Relaxed structures: P-3m1 Ti2O(10-10) on P63/mmc Hf(10-11)

4 cells of Ti2O(10-10) on 3 of Hf(10-11), with [2-42-3] along [1-10-1]; the film is strained by −0.8% and −2.8% in the plane and +1.5% along its normal. The learned potential PET-MAD placed the film on the substrate, for up to three pairs of terminations. DFT then relaxed up to 6 Å on each side of the interface, with the rest of the substrate held and the rest of the film rigid, and the same atoms of each slab alone.

The interface (30 Hf, 20 O and 40 Ti atoms), relaxed in r2SCAN+rVV10:
90
Lattice="-4.7741 -5.7287 0 4.7741 -5.7287 0 0 0 38.4" pbc="T T F"
Hf 0.001 -10.298 7.324
Hf -1.591 -4.57 7.324
Hf 1.592 -4.57 7.324
Hf -3.187 -7.151 7.692
Hf -0.004 -7.151 7.692
Hf 3.179 -7.151 7.692
Hf -1.589 -9.029 9.575
Hf 1.594 -9.029 9.575
Hf 0.003 -3.3 9.575
Hf -1.594 -5.935 10.049
Hf 1.588 -5.935 10.049
Hf -0.003 -0.206 10.049
Hf 0 -7.722 12.063
Hf -1.591 -1.994 12.063
Hf 1.591 -1.994 12.063
Hf -3.183 -4.637 12.465
Hf 0 -4.637 12.465
Hf 3.183 -4.637 12.465
Hf -1.587 -6.376 14.404
Hf 1.536 -6.419 14.565
Hf 0.059 -0.689 14.56
Hf 0.069 -9.092 14.817
Hf 1.546 -3.353 14.81
Hf -1.584 -3.34 15.045
Hf 3.194 -5.081 16.783
Hf -1.565 -7.734 16.934
Hf -3.291 -5.081 17.204
Hf 0.122 -5.067 17.205
Hf 0.176 -2.067 17.347
Hf 1.44 -7.79 17.352
Ti -1.548 -3.541 19.235
Ti -1.582 -9.271 19.269
Ti 3.194 -6.453 19.324
Ti -1.585 -6.337 19.306
Ti -3.883 -4.958 20.146
Ti 0.928 -4.963 20.087
Ti 0.93 -2.103 20.138
Ti 0.894 -7.825 20.191
O -0.357 -9.261 20.987
O -0.344 -6.375 20.991
O -0.347 -3.538 20.979
O -0.341 -0.682 20.999
Ti -1.654 -7.83 21.812
Ti -1.672 -4.955 21.816
Ti 3.114 -4.965 21.806
Ti -1.661 -2.116 21.831
Ti 0.885 -9.261 22.74
Ti -3.884 -6.396 22.731
Ti 0.892 -6.393 22.733
Ti 0.887 -3.534 22.721
O -0.413 -10.696 23.553
O -0.411 -7.829 23.556
O -0.406 -4.966 23.55
O -0.404 -2.102 23.557
Ti -1.71 -9.266 24.398
Ti -1.704 -6.4 24.4
Ti 3.069 -6.401 24.402
Ti -1.702 -3.538 24.401
Ti 0.86 -7.821 25.294
Ti -3.914 -4.956 25.294
Ti 0.86 -4.956 25.294
Ti 0.86 -2.092 25.294
O -0.425 -9.276 26.144
O -0.425 -6.411 26.144
O -0.425 -3.547 26.144
O -0.425 -0.683 26.144
Ti -1.72 -7.852 26.997
Ti -1.72 -4.987 26.997
Ti 3.054 -4.987 26.997
Ti -1.72 -2.123 26.997
Ti 0.826 -9.274 27.85
Ti -3.948 -6.41 27.85
Ti 0.826 -6.41 27.85
Ti 0.826 -3.545 27.85
O -0.488 -10.713 28.719
O -0.488 -7.849 28.719
O -0.488 -4.985 28.719
O -0.488 -2.12 28.719
Ti -1.802 -9.288 29.668
Ti -1.802 -6.424 29.668
Ti 2.972 -6.424 29.668
Ti -1.802 -3.56 29.668
Ti 0.651 -7.855 30.415
Ti -4.123 -4.99 30.415
Ti 0.651 -4.99 30.415
Ti 0.651 -2.126 30.415
O -0.443 -9.286 31.091
O -0.443 -6.422 31.091
O -0.443 -3.557 31.091
O -0.443 -0.693 31.091

The strained slab of P-3m1 Ti2O(10-10) alone (20 O and 40 Ti atoms), relaxed in r2SCAN+rVV10:
60
Lattice="-4.7741 -5.7287 0 4.7741 -5.7287 0 0 0 25.6" pbc="T T F"
Ti -1.51 -9.269 6.885
Ti -1.51 -6.404 6.885
Ti 3.264 -6.404 6.885
Ti -1.511 -3.54 6.885
Ti 0.968 -7.837 7.769
Ti -3.806 -4.972 7.769
Ti 0.968 -4.972 7.768
Ti 0.968 -2.108 7.769
O -0.329 -9.268 8.584
O -0.329 -6.405 8.584
O -0.329 -3.54 8.584
O -0.329 -0.675 8.584
Ti -1.639 -7.836 9.424
Ti -1.639 -4.972 9.424
Ti 3.135 -4.972 9.424
Ti -1.639 -2.107 9.424
Ti 0.893 -9.268 10.345
Ti -3.881 -6.404 10.345
Ti 0.893 -6.404 10.345
Ti 0.893 -3.54 10.345
O -0.401 -10.702 11.169
O -0.401 -7.837 11.169
O -0.401 -4.973 11.169
O -0.401 -2.109 11.169
Ti -1.696 -9.272 12.003
Ti -1.696 -6.408 12.003
Ti 3.078 -6.408 12.002
Ti -1.696 -3.544 12.002
Ti 0.865 -7.827 12.903
Ti -3.909 -4.963 12.903
Ti 0.865 -4.963 12.903
Ti 0.865 -2.099 12.903
O -0.42 -9.283 13.753
O -0.42 -6.418 13.753
O -0.42 -3.554 13.753
O -0.42 -0.69 13.753
Ti -1.715 -7.859 14.605
Ti -1.715 -4.994 14.605
Ti 3.059 -4.994 14.605
Ti -1.715 -2.13 14.605
Ti 0.831 -9.281 15.458
Ti -3.943 -6.417 15.458
Ti 0.831 -6.417 15.458
Ti 0.831 -3.552 15.458
O -0.483 -10.72 16.328
O -0.483 -7.856 16.328
O -0.483 -4.992 16.328
O -0.483 -2.127 16.328
Ti -1.797 -9.295 17.277
Ti -1.797 -6.431 17.277
Ti 2.977 -6.431 17.277
Ti -1.797 -3.567 17.277
Ti 0.656 -7.862 18.024
Ti -4.118 -4.997 18.024
Ti 0.656 -4.997 18.024
Ti 0.656 -2.133 18.024
O -0.438 -9.293 18.7
O -0.438 -6.429 18.7
O -0.438 -3.564 18.7
O -0.438 -0.7 18.7

The interface (30 Hf, 20 O and 40 Ti atoms), relaxed in r2SCAN+rVV10:
90
Lattice="-4.7741 -5.7287 0 4.7741 -5.7287 0 0 0 38.4" pbc="T T F"
Hf 0.001 -10.298 7.506
Hf -1.591 -4.57 7.506
Hf 1.592 -4.57 7.506
Hf -3.187 -7.151 7.873
Hf -0.004 -7.151 7.873
Hf 3.179 -7.151 7.873
Hf -1.589 -9.029 9.757
Hf 1.594 -9.029 9.757
Hf 0.003 -3.3 9.757
Hf -1.594 -5.935 10.23
Hf 1.588 -5.935 10.23
Hf -0.003 -0.206 10.23
Hf 0 -7.722 12.244
Hf -1.591 -1.994 12.244
Hf 1.591 -1.994 12.244
Hf -3.183 -4.637 12.647
Hf 0 -4.637 12.647
Hf 3.183 -4.637 12.647
Hf -1.561 -6.345 14.65
Hf 1.556 -6.376 14.667
Hf 0.007 -0.701 14.735
Hf -0.041 -9.078 14.973
Hf -1.565 -3.289 15.071
Hf 1.571 -3.337 15.14
Hf -3.218 -5.086 17.127
Hf 3.219 -5.043 17.133
Hf 1.525 -7.79 17.281
Hf -1.53 -7.666 17.288
Hf -0.039 -5.05 17.485
Hf -0.058 -2.02 17.624
O -1.749 -5.155 18.836
O 3.021 -7.737 18.917
O 3.012 -4.925 19.132
O -1.769 -7.957 19.24
Ti -2.881 -3.586 19.723
Ti 1.655 -3.575 19.746
Ti -3.03 -6.48 19.79
Ti 1.731 -6.363 19.773
Ti -0.379 -10.701 20.489
Ti -0.352 -7.899 20.546
Ti -0.503 -5.022 20.52
Ti -0.484 -2.116 20.574
O -1.741 -9.305 21.509
O -1.726 -6.456 21.485
O 3.048 -6.404 21.474
O -1.718 -3.57 21.464
Ti 1.758 -7.872 22.324
Ti -3.03 -4.995 22.314
Ti 1.729 -4.997 22.321
Ti 1.742 -2.145 22.338
Ti -0.458 -9.294 23.182
Ti -0.461 -6.437 23.174
Ti -0.47 -3.565 23.174
Ti -0.459 -0.686 23.173
O -1.757 -7.865 24.04
O -1.76 -5.004 24.032
O 3.014 -5.002 24.034
O -1.756 -2.133 24.036
Ti 1.713 -9.313 24.889
Ti -3.061 -6.448 24.889
Ti 1.713 -6.448 24.889
Ti 1.713 -3.584 24.889
Ti -0.497 -10.706 25.776
Ti -0.497 -7.841 25.776
Ti -0.497 -4.977 25.776
Ti -0.497 -2.112 25.776
O -1.796 -9.292 26.621
O -1.796 -6.428 26.621
O 2.978 -6.428 26.621
O -1.796 -3.563 26.621
Ti 1.693 -7.867 27.45
Ti -3.081 -5.002 27.45
Ti 1.693 -5.002 27.45
Ti 1.693 -2.138 27.45
Ti -0.553 -9.291 28.363
Ti -0.553 -6.427 28.363
Ti -0.553 -3.563 28.363
Ti -0.553 -0.698 28.363
O -1.854 -7.863 29.191
O 2.92 -7.863 29.191
O -1.855 -4.998 29.191
O 2.92 -4.998 29.191
Ti 1.621 -9.295 30.034
Ti -3.153 -6.431 30.034
Ti 1.621 -6.431 30.034
Ti 1.621 -3.567 30.034
Ti -0.692 -7.864 30.895
Ti -0.692 -5 30.895
Ti 4.082 -5 30.895
Ti -0.692 -2.135 30.895

The strained slab of P-3m1 Ti2O(10-10) alone (20 O and 40 Ti atoms), relaxed in r2SCAN+rVV10:
60
Lattice="-4.7741 -5.7287 0 4.7741 -5.7287 0 0 0 25.6" pbc="T T F"
O -1.822 -7.859 6.867
O 2.952 -7.86 6.867
O -1.821 -4.995 6.867
O 2.952 -4.995 6.867
Ti -2.825 -6.428 7.595
Ti 1.949 -6.428 7.595
Ti -2.825 -3.563 7.595
Ti 1.949 -3.563 7.595
Ti -0.44 -10.723 8.307
Ti -0.44 -7.858 8.307
Ti -0.44 -4.994 8.307
Ti -0.44 -2.13 8.307
O -1.707 -9.292 9.292
O -1.707 -6.428 9.292
O 3.067 -6.428 9.292
O -1.707 -3.563 9.292
Ti 1.743 -7.861 10.137
Ti -3.031 -4.997 10.137
Ti 1.743 -4.997 10.137
Ti 1.743 -2.133 10.137
Ti -0.479 -9.287 10.985
Ti -0.479 -6.423 10.985
Ti -0.48 -3.559 10.985
Ti -0.479 -0.694 10.985
O -1.766 -7.861 11.851
O -1.766 -4.996 11.851
O 3.007 -4.996 11.851
O -1.766 -2.132 11.851
Ti 1.704 -9.307 12.695
Ti -3.07 -6.443 12.695
Ti 1.704 -6.443 12.695
Ti 1.704 -3.579 12.695
Ti -0.505 -10.7 13.583
Ti -0.505 -7.836 13.583
Ti -0.505 -4.972 13.583
Ti -0.505 -2.107 13.583
O -1.804 -9.287 14.427
O -1.804 -6.422 14.427
O 2.97 -6.422 14.427
O -1.804 -3.558 14.427
Ti 1.685 -7.862 15.256
Ti -3.089 -4.997 15.256
Ti 1.685 -4.997 15.256
Ti 1.685 -2.133 15.256
Ti -0.561 -9.286 16.169
Ti -0.562 -6.422 16.169
Ti -0.561 -3.557 16.169
Ti -0.561 -0.693 16.169
O -1.863 -7.857 16.998
O 2.911 -7.857 16.998
O -1.863 -4.993 16.998
O 2.911 -4.993 16.998
Ti 1.613 -9.29 17.84
Ti -3.161 -6.426 17.84
Ti 1.613 -6.426 17.84
Ti 1.613 -3.561 17.84
Ti -0.7 -7.859 18.701
Ti -0.7 -4.994 18.701
Ti 4.074 -4.994 18.701
Ti -0.7 -2.13 18.701
